Relaxed crystal structures

K2Na2Nd4Nb2O13 (C2/c), relaxed in r2SCAN:
{"group": "C2/c", "cell": {"a": 24.377, "b": 5.737, "c": 11.352, "beta": 116.68}, "sites": [["K", "8f", 0.2492, 0.05, 0.1326], ["Na", "8f", 0.1595, 0.4651, 0.5246], ["Nd", "8f", 0.0642, 0.045, 0.951], ["Nd", "8f", 0.0642, 0.4631, 0.6744], ["Nb", "8f", 0.1531, 0.0322, 0.2848], ["O", "4e", 0, 0.7417, 0.25], ["O", "8f", 0.0012, 0.2515, 0.4756], ["O", "8f", 0.1051, 0.2293, 0.3437], ["O", "8f", 0.1327, 0.1922, 0.6419], ["O", "8f", 0.134, 0.2682, 0.1427], ["O", "8f", 0.1368, 0.2243, 0.8779], ["O", "8f", 0.2366, 0.0618, 0.3772]]}

KNaNb2O6 (Amm2), relaxed in r2SCAN:
{"group": "Amm2", "cell": {"a": 7.873, "b": 5.664, "c": 5.708}, "sites": [["K", "2a", 0, 0, 0.014], ["Na", "2b", 0.5, 0, -0.0239], ["Nb", "4c", 0.2527, 0, 0.4994], ["O", "2a", 0, 0, 0.5349], ["O", "2b", 0.5, 0, 0.5464], ["O", "8f", 0.2555, 0.2494, 0.2847]]}

K15O8 (F-43m), relaxed in r2SCAN:
{"group": "F-43m", "cell": {"a": 12.695}, "sites": [["K", "4a", 0, 0, 0], ["K", "4b", 0.5, 0.5, 0.5], ["K", "4c", 0.25, 0.25, 0.25], ["K", "24f", 0.2494, 0, 0], ["K", "24g", 0.5185, 0.25, 0.25], ["O", "16e", 0.3769, 0.3769, 0.3769], ["O", "16e", 0.8811, 0.8811, 0.8811]]}

Nd16O25 (R3), relaxed in r2SCAN:
{"group": "R3", "cell": {"a": 15.82, "c": 9.633}, "sites": [["Nd", "3a", 0, 0, 0.498], ["Nd", "9b", 0.6707, 0.836, 0.848], ["Nd", "9b", 0.102, 0.1702, 0.1613], ["Nd", "9b", 0.896, 0.8229, 0.8636], ["Nd", "9b", 0.7696, 0.0117, 0.4941], ["Nd", "9b", 0.2321, 0.9909, 0.5339], ["O", "9b", 0.9161, 0.073, 0.6209], ["O", "9b", 0.0887, 0.923, 0.405], ["O", "9b", 0.8401, 0.9342, 0.9062], ["O", "9b", 0.1724, 0.069, 0.1171], ["O", "9b", 0.8518, 0.6617, 0.933], ["O", "9b", 0.1475, 0.3357, 0.094], ["O", "9b", 0.7322, 0.002, 0.2546], ["O", "9b", 0.2682, -0.0009, 0.7722], ["O", "3a", 0, 0, 0.2484]]}

Na13Nb4O17 (P-1), relaxed in r2SCAN:
{"group": "P-1", "cell": {"a": 5.728, "b": 8.51, "c": 8.487, "alpha": 92.81, "beta": 91.99, "gamma": 82.81}, "sites": [["Nb", "2i", 0.0566, 0.1556, 0.1278], ["Nb", "2i", 0.8559, 0.2179, 0.7583], ["Na", "1c", 0, 0.5, 0], ["Na", "2i", 0.1661, 0.4324, 0.3645], ["Na", "2i", 0.3135, 0.7461, 0.5978], ["Na", "2i", 0.4117, 0.0317, 0.8331], ["Na", "2i", 0.5097, 0.3295, 0.0595], ["Na", "2i", 0.6652, 0.6092, 0.2831], ["Na", "2i", 0.7592, 0.9139, 0.5146], ["O", "2i", 0.784, 0.083, 0.9595], ["O", "2i", 0.8676, 0.3413, 0.1947], ["O", "2i", 0.3342, 0.1929, 0.2396], ["O", "2i", 0.1515, 0.2429, 0.9259], ["O", "2i", 0.9451, 0.0182, 0.2866], ["O", "2i", 0.6953, 0.4087, 0.8439], ["O", "2i", 0.5974, 0.1531, 0.6389], ["O", "2i", 0.01, 0.3028, 0.5954], ["O", "1h", 0.5, 0.5, 0.5]]}

Na7Nb2O9 (P-1), relaxed in r2SCAN:
{"group": "P-1", "cell": {"a": 5.74, "b": 8.587, "c": 9.571, "alpha": 79.63, "beta": 106.05, "gamma": 102.44}, "sites": [["Nb", "2i", 0.0071, 0.1783, 0.8807], ["Nb", "2i", 0.0305, 0.1737, 0.2326], ["Na", "2i", 0.0047, 0.166, 0.5537], ["Na", "1c", 0, 0.5, 0], ["Na", "2i", 0.0018, 0.4959, 0.3344], ["Na", "1d", 0.5, 0, 0], ["Na", "2i", 0.5194, -0.0078, 0.3319], ["Na", "2i", 0.521, 0.3317, 0.1077], ["Na", "2i", 0.5271, 0.3181, 0.4483], ["Na", "2i", 0.5272, 0.3466, 0.7825], ["O", "2i", 0.1972, 0.0755, 0.0993], ["O", "2i", 0.2299, 0.3748, 0.8873], ["O", "2i", 0.7837, 0.2352, 0.703], ["O", "2i", 0.8116, 0.2299, 0.0059], ["O", "2i", 0.1937, 0.067, 0.7946], ["O", "2i", 0.2301, 0.3787, 0.2182], ["O", "2i", 0.2295, 0.0896, 0.4097], ["O", "2i", 0.7921, 0.2291, 0.3085], ["O", "2i", 0.7336, 0.5809, 0.4413]]}

Na13Nb4O17 (P-1), relaxed in r2SCAN:
{"group": "P-1", "cell": {"a": 5.763, "b": 9.602, "c": 8.619, "alpha": 67.01, "beta": 110.26, "gamma": 96.02}, "sites": [["Nb", "2i", 0.1532, 0.1298, 0.0938], ["Nb", "2i", 0.7754, 0.2447, 0.6693], ["Na", "1f", 0.5, 0, 0.5], ["Na", "2i", 0.434, 0.3609, 0.2712], ["Na", "2i", 0.7371, 0.5934, 0.4289], ["Na", "2i", 0.0283, 0.8351, 0.6059], ["Na", "2i", 0.328, 0.0553, 0.8049], ["Na", "2i", 0.6135, 0.2913, 0.9669], ["Na", "2i", 0.918, 0.5097, 0.1584], ["O", "2i", 0.7818, 0.0841, 0.9321], ["O", "2i", 0.036, 0.2908, 0.1211], ["O", "2i", 0.4915, 0.1462, 0.2035], ["O", "2i", 0.1582, 0.2443, 0.8447], ["O", "2i", 0.0968, 0.972, 0.3143], ["O", "2i", 0.6986, 0.413, 0.706], ["O", "2i", 0.445, 0.204, 0.5621], ["O", "2i", 0.8558, 0.3496, 0.4593], ["O", "1e", 0.5, 0.5, 0]]}

Na13Nb4O17 (P-1), relaxed in r2SCAN:
{"group": "P-1", "cell": {"a": 7.247, "b": 7.304, "c": 8.568, "alpha": 103.84, "beta": 96.55, "gamma": 107.88}, "sites": [["Nb", "2i", 0.1566, 0.1893, 0.9369], ["Nb", "2i", 0.2804, 0.1178, 0.2996], ["Na", "1d", 0.5, 0, 0], ["Na", "2i", 0.4342, 0.5181, 0.8103], ["Na", "2i", 0.0203, 0.2271, 0.5812], ["Na", "2i", 0.3222, 0.5944, 0.4548], ["Na", "2i", 0.6301, 0.9517, 0.3549], ["Na", "2i", 0.8981, 0.2986, 0.2255], ["Na", "2i", 0.2184, 0.65, 0.1157], ["O", "2i", 0.1585, 0.9401, 0.0436], ["O", "2i", 0.4195, 0.2438, 0.912], ["O", "2i", 0.1168, 0.4028, 0.8702], ["O", "2i", 0.2219, 0.3337, 0.1789], ["O", "2i", 0.0405, 0.9824, 0.7175], ["O", "2i", 0.5433, 0.1995, 0.2673], ["O", "2i", 0.2903, 0.8896, 0.3624], ["O", "2i", 0.3235, 0.2952, 0.5116], ["O", "1g", 0, 0.5, 0.5]]}

Na13Nb4O17 (P-1), relaxed in r2SCAN:
{"group": "P-1", "cell": {"a": 5.699, "b": 8.602, "c": 17.853, "alpha": 88.01, "beta": 104.09, "gamma": 102.83}, "sites": [["Nb", "2i", 0.9811, 0.747, 0.2982], ["Nb", "2i", 0.025, 0.1181, 0.3562], ["Nb", "2i", -0.0063, 0.0643, 0.1715], ["Nb", "2i", 0.9637, 0.6937, 0.1128], ["Na", "1a", 0, 0, 0], ["Na", "1e", 0.5, 0.5, 0], ["Na", "2i", 0.9784, 0.8225, 0.4719], ["Na", "2i", -0.0103, 0.4049, 0.2333], ["Na", "2i", 0.0334, 0.4596, 0.4111], ["Na", "2i", 0.4881, 0.9049, 0.2345], ["Na", "2i", 0.5106, 0.9556, 0.4078], ["Na", "2i", 0.5207, 0.2579, 0.2889], ["Na", "2i", 0.5366, 0.2833, 0.4647], ["Na", "2i", 0.4719, 0.5919, 0.3575], ["Na", "2i", 0.9976, 0.3532, 0.0579], ["Na", "2i", 0.4767, 0.8567, 0.0604], ["Na", "2i", 0.4705, 0.5557, 0.1798], ["Na", "2i", 0.4955, 0.2129, 0.1116], ["O", "2i", 0.1872, -0.0033, 0.2866], ["O", "2i", 0.7619, 0.5476, 0.2958], ["O", "2i", 0.2021, 0.7254, 0.3926], ["O", "2i", 0.799, 0.1345, 0.238], ["O", "2i", 0.7918, 0.8717, 0.3441], ["O", "2i", 0.2257, 0.3163, 0.3447], ["O", "2i", 0.2231, 0.0644, 0.4503], ["O", "2i", 0.7935, 0.193, 0.3988], ["O", "2i", 0.6174, 0.5397, 0.4859], ["O", "2i", 0.7907, 0.8129, 0.1822], ["O", "2i", 0.2193, 0.261, 0.1748], ["O", "2i", 0.7708, 0.0923, 0.0778], ["O", "2i", 0.1777, 0.6754, 0.2319], ["O", "2i", 0.1844, 0.9403, 0.1256], ["O", "2i", 0.7608, 0.4895, 0.1196], ["O", "2i", 0.7663, 0.746, 0.018], ["O", "2i", 0.2032, 0.626, 0.0733]]}

Na13Nb4O17 (P-1), relaxed in r2SCAN:
{"group": "P-1", "cell": {"a": 5.419, "b": 7.245, "c": 11.069, "alpha": 77.17, "beta": 95.67, "gamma": 76.75}, "sites": [["Nb", "2i", 0.9516, 0.8064, 0.7987], ["Nb", "2i", 0.3546, 0.0822, 0.7296], ["Na", "1b", 0, 0, 0.5], ["Na", "2i", 0.1627, 0.549, 0.6113], ["Na", "2i", 0.294, 0.8854, 0.0274], ["Na", "2i", 0.4357, 0.2264, 0.4383], ["Na", "2i", 0.536, 0.5712, 0.8567], ["Na", "2i", 0.7767, 0.311, 0.6796], ["Na", "2i", 0.876, 0.6565, 0.0849], ["O", "2i", 0.8675, 0.5989, 0.7422], ["O", "2i", 0.1688, 0.6498, 0.9476], ["O", "2i", 0.0725, 0.0619, 0.8338], ["O", "2i", 0.2316, 0.8257, 0.6928], ["O", "2i", 0.641, 0.8698, 0.8823], ["O", "2i", 0.6647, 1.0169, 0.6466], ["O", "2i", 0.4342, 0.2882, 0.7897], ["O", "2i", 0.1427, 0.2399, 0.5798], ["O", "1h", 0.5, 0.5, 0.5]]}
